Relaxed structures: LaIr2GeSi

In LaIr2GeSi, every Ge atom was replaced by Ga, As or Sn. Each began in the structure of LaIr2GeSi, and the atoms and the lattice relaxed within its symmetry.

LaIr2GeSi (I4mm), relaxed in PBEsol (our DFT code):
{"group": "I4mm", "cell": {"a": 4.13, "c": 10.408}, "sites": [["Ge", "2a", 0, 0, 0.6236], ["Ir", "4b", 0, 0.5, 0.2575], ["La", "2a", 0, 0, 0.0022], ["Si", "2a", 0, 0, 0.3716]]}

LaIr2GeSi (I4mm), relaxed in AM05 (VASP):
{"group": "I4mm", "cell": {"a": 4.126, "c": 10.402}, "sites": [["Ge", "2a", 0, 0, 0.6234], ["Ir", "4b", 0, 0.5, 0.2576], ["La", "2a", 0, 0, 0.002], ["Si", "2a", 0, 0, 0.3719]]}

LaIr2GeSi (I4mm), relaxed in LAK (VASP):
{"group": "I4mm", "cell": {"a": 4.197, "c": 10.567}, "sites": [["Ge", "2a", 0, 0, 0.6262], ["Ir", "4b", 0, 0.5, 0.2582], ["La", "2a", 0, 0, 0.0013], ["Si", "2a", 0, 0, 0.3686]]}

LaIr2GeSi (I4mm), relaxed in rMS-RPBEl (VASP):
{"group": "I4mm", "cell": {"a": 4.143, "c": 10.454}, "sites": [["Ge", "2a", 0, 0, 0.6247], ["Ir", "4b", 0, 0.5, 0.2572], ["La", "2a", 0, 0, 0.002], ["Si", "2a", 0, 0, 0.3714]]}

LaIr2GeSi (I4mm), relaxed in HSE06 (our DFT code):
{"group": "I4mm", "cell": {"a": 4.14, "c": 10.477}, "sites": [["Ge", "2a", 0, 0, 0.6257], ["Ir", "4b", 0, 0.5, 0.2576], ["La", "2a", 0, 0, 0.0019], ["Si", "2a", 0, 0, 0.3696]]}

LaIr2GaSi (I4mm), relaxed in PBEsol (our DFT code):
{"group": "I4mm", "cell": {"a": 4.165, "c": 10.276}, "sites": [["Ga", "2a", 0, 0, 0.6234], ["Ir", "4b", 0, 0.5, 0.2589], ["La", "2a", 0, 0, 0.0021], ["Si", "2a", 0, 0, 0.3691]]}

LaIr2GaSi (I4mm), relaxed in AM05 (VASP):
{"group": "I4mm", "cell": {"a": 4.161, "c": 10.258}, "sites": [["Ga", "2a", 0, 0, 0.6234], ["Ir", "4b", 0, 0.5, 0.2588], ["La", "2a", 0, 0, 0.002], ["Si", "2a", 0, 0, 0.3695]]}

LaIr2GaSi (I4mm), relaxed in LAK (VASP):
{"group": "I4mm", "cell": {"a": 4.243, "c": 10.415}, "sites": [["Ga", "2a", 0, 0, 0.626], ["Ir", "4b", 0, 0.5, 0.2598], ["La", "2a", 0, 0, 0.0013], ["Si", "2a", 0, 0, 0.3657]]}

LaIr2GaSi (I4mm), relaxed in rMS-RPBEl (VASP):
{"group": "I4mm", "cell": {"a": 4.184, "c": 10.353}, "sites": [["Ga", "2a", 0, 0, 0.626], ["Ir", "4b", 0, 0.5, 0.2586], ["La", "2a", 0, 0, 0.0011], ["Si", "2a", 0, 0, 0.3682]]}

LaIr2GaSi (I4mm), relaxed in HSE06 (our DFT code):
{"group": "I4mm", "cell": {"a": 4.187, "c": 10.332}, "sites": [["Ga", "2a", 0, 0, 0.626], ["Ir", "4b", 0, 0.5, 0.2593], ["La", "2a", 0, 0, 0.0014], ["Si", "2a", 0, 0, 0.3664]]}

LaIr2AsSi (I4mm), relaxed in PBEsol (our DFT code):
{"group": "I4mm", "cell": {"a": 4.105, "c": 10.438}, "sites": [["As", "2a", 0, 0, 0.6175], ["Ir", "4b", 0, 0.5, 0.2591], ["La", "2a", 0, 0, 0.003], ["Si", "2a", 0, 0, 0.3738]]}

LaIr2AsSi (I4mm), relaxed in AM05 (VASP):
{"group": "I4mm", "cell": {"a": 4.1, "c": 10.418}, "sites": [["As", "2a", 0, 0, 0.6176], ["Ir", "4b", 0, 0.5, 0.2588], ["La", "2a", 0, 0, 0.0028], ["Si", "2a", 0, 0, 0.3745]]}

LaIr2AsSi (I4mm), relaxed in LAK (VASP):
{"group": "I4mm", "cell": {"a": 4.175, "c": 10.565}, "sites": [["As", "2a", 0, 0, 0.6185], ["Ir", "4b", 0, 0.5, 0.2605], ["La", "2a", 0, 0, 0.002], ["Si", "2a", 0, 0, 0.371]]}

LaIr2AsSi (I4mm), relaxed in rMS-RPBEl (VASP):
{"group": "I4mm", "cell": {"a": 4.118, "c": 10.484}, "sites": [["As", "2a", 0, 0, 0.6186], ["Ir", "4b", 0, 0.5, 0.2587], ["La", "2a", 0, 0, 0.0027], ["Si", "2a", 0, 0, 0.3737]]}

LaIr2AsSi (I4mm), relaxed in HSE06 (our DFT code):
{"group": "I4mm", "cell": {"a": 4.113, "c": 10.469}, "sites": [["As", "2a", 0, 0, 0.6183], ["Ir", "4b", 0, 0.5, 0.2594], ["La", "2a", 0, 0, 0.003], ["Si", "2a", 0, 0, 0.3725]]}

LaIr2SnSi (I4mm), relaxed in PBEsol (our DFT code):
{"group": "I4mm", "cell": {"a": 4.206, "c": 10.93}, "sites": [["Ir", "4b", 0, 0.5, 0.2676], ["La", "2a", 0, 0, 0.991], ["Si", "2a", 0, 0, 0.3664], ["Sn", "2a", 0, 0, 0.6199]]}

LaIr2SnSi (I4mm), relaxed in AM05 (VASP):
{"group": "I4mm", "cell": {"a": 4.201, "c": 10.922}, "sites": [["Ir", "4b", 0, 0.5, 0.2673], ["La", "2a", 0, 0, 0.9906], ["Si", "2a", 0, 0, 0.3668], ["Sn", "2a", 0, 0, 0.6204]]}

LaIr2SnSi (I4mm), relaxed in LAK (VASP):
{"group": "I4mm", "cell": {"a": 4.281, "c": 11.11}, "sites": [["Ir", "4b", 0, 0.5, 0.2681], ["La", "2a", 0, 0, 0.9899], ["Si", "2a", 0, 0, 0.3636], ["Sn", "2a", 0, 0, 0.6228]]}

LaIr2SnSi (I4mm), relaxed in rMS-RPBEl (VASP):
{"group": "I4mm", "cell": {"a": 4.222, "c": 10.988}, "sites": [["Ir", "4b", 0, 0.5, 0.2674], ["La", "2a", 0, 0, 0.9905], ["Si", "2a", 0, 0, 0.3662], ["Sn", "2a", 0, 0, 0.621]]}

LaIr2SnSi (I4mm), relaxed in HSE06 (our DFT code):
{"group": "I4mm", "cell": {"a": 4.219, "c": 10.987}, "sites": [["Ir", "4b", 0, 0.5, 0.2675], ["La", "2a", 0, 0, 0.9913], ["Si", "2a", 0, 0, 0.3645], ["Sn", "2a", 0, 0, 0.6218]]}

LaIr2SnSi (I4mm), held on the lattice of LaIr2GeSi, relaxed in r2SCAN (our DFT code):
{"group": "I4mm", "cell": {"a": 4.159, "c": 10.508}, "sites": [["Ir", "4b", 0, 0.5, 0.2663], ["La", "2a", 0, 0, 0.995], ["Si", "2a", 0, 0, 0.3678], ["Sn", "2a", 0, 0, 0.6171]]}

LaIr2SnSi (I4mm), held on the lattice of LaIr2GeSi, relaxed in PBEsol (our DFT code):
{"group": "I4mm", "cell": {"a": 4.13, "c": 10.408}, "sites": [["Ir", "4b", 0, 0.5, 0.2662], ["La", "2a", 0, 0, 0.9956], ["Si", "2a", 0, 0, 0.3692], ["Sn", "2a", 0, 0, 0.6154]]}

LaIr2SnSi (I4mm), held on the lattice of LaIr2GeSi, relaxed in AM05 (VASP):
{"group": "I4mm", "cell": {"a": 4.126, "c": 10.401}, "sites": [["Ir", "4b", 0, 0.5, 0.2659], ["La", "2a", 0, 0, 0.9952], ["Si", "2a", 0, 0, 0.3693], ["Sn", "2a", 0, 0, 0.6161]]}

LaIr2SnSi (I4mm), held on the lattice of LaIr2GeSi, relaxed in LAK (VASP):
{"group": "I4mm", "cell": {"a": 4.197, "c": 10.568}, "sites": [["Ir", "4b", 0, 0.5, 0.2665], ["La", "2a", 0, 0, 0.9944], ["Si", "2a", 0, 0, 0.3669], ["Sn", "2a", 0, 0, 0.6181]]}

LaIr2SnSi (I4mm), held on the lattice of LaIr2GeSi, relaxed in rMS-RPBEl (VASP):
{"group": "I4mm", "cell": {"a": 4.143, "c": 10.454}, "sites": [["Ir", "4b", 0, 0.5, 0.266], ["La", "2a", 0, 0, 0.9952], ["Si", "2a", 0, 0, 0.3691], ["Sn", "2a", 0, 0, 0.6162]]}

LaIr2SnSi (I4mm), held on the lattice of LaIr2GeSi, relaxed in HSE06 (our DFT code):
{"group": "I4mm", "cell": {"a": 4.14, "c": 10.476}, "sites": [["Ir", "4b", 0, 0.5, 0.2661], ["La", "2a", 0, 0, 0.9953], ["Si", "2a", 0, 0, 0.3678], ["Sn", "2a", 0, 0, 0.6172]]}
